Relaxed crystal structures

CdAsP (P4122), relaxed in r2SCAN:
{"group": "P4_122", "cell": {"a": 7.906, "c": 4.588}, "sites": [["Cd", "4c", 0.2568, 0.2568, 0.375], ["As", "4a", 0, 0.1925, 0], ["P", "4b", 0.5, 0.3311, 0]]}

CdZnAs2P2 (C2221), relaxed in r2SCAN:
{"group": "C222_1", "cell": {"a": 11.182, "b": 10.58, "c": 4.435}, "sites": [["Cd", "4a", 0.2564, 0, 0], ["Zn", "4b", 0, 0.258, 0.25], ["As", "8c", 0.095, 0.1043, 0.6144], ["P", "8c", 0.4168, 0.9081, 0.6146]]}

CdSbP (P4122), relaxed in r2SCAN:
{"group": "P4_122", "cell": {"a": 8.245, "c": 4.761}, "sites": [["Cd", "4c", 0.2696, 0.2696, 0.375], ["Sb", "4a", 0, 0.22, 0], ["P", "4b", 0.5, 0.3401, 0]]}

BaThP2 (R-3m), relaxed in r2SCAN:
{"group": "R-3m", "cell": {"a": 4.334, "c": 22.17}, "sites": [["Ba", "3a", 0, 0, 0], ["Th", "3b", 0, 0, 0.5], ["P", "6c", 0, 0, 0.2367]]}

Ba2GeP4 (I-42d), relaxed in r2SCAN:
{"group": "I-42d", "cell": {"a": 10.073, "c": 7.427}, "sites": [["Ba", "8d", 0.3799, 0.25, 0.125], ["Ge", "4a", 0, 0, 0], ["P", "16e", 0.069, 0.1582, 0.2057]]}

Ba2GeSb2P2 (I212121), relaxed in r2SCANh:
{"group": "I2_12_12_1", "cell": {"a": 10.34, "b": 11.09, "c": 7.77}, "sites": [["Ba", "4a", 0.3969, 0, 0.25], ["Ba", "4b", 0.25, 0.382, 0], ["Ge", "4c", 0, 0.25, 0.4112], ["Sb", "8d", 0.0825, 0.8892, 0.3342], ["P", "8d", 0.165, 0.6751, 0.9141]]}

Ba2GeAs2P2 (I212121), relaxed in r2SCAN:
{"group": "I2_12_12_1", "cell": {"a": 10.174, "b": 10.387, "c": 7.526}, "sites": [["Ba", "4a", 0.3819, 0, 0.25], ["Ba", "4b", 0.25, 0.3758, 0], ["Ge", "4c", 0, 0.25, 0.3862], ["As", "8d", 0.072, 0.9008, 0.336], ["P", "8d", 0.1606, 0.6822, 0.9167]]}
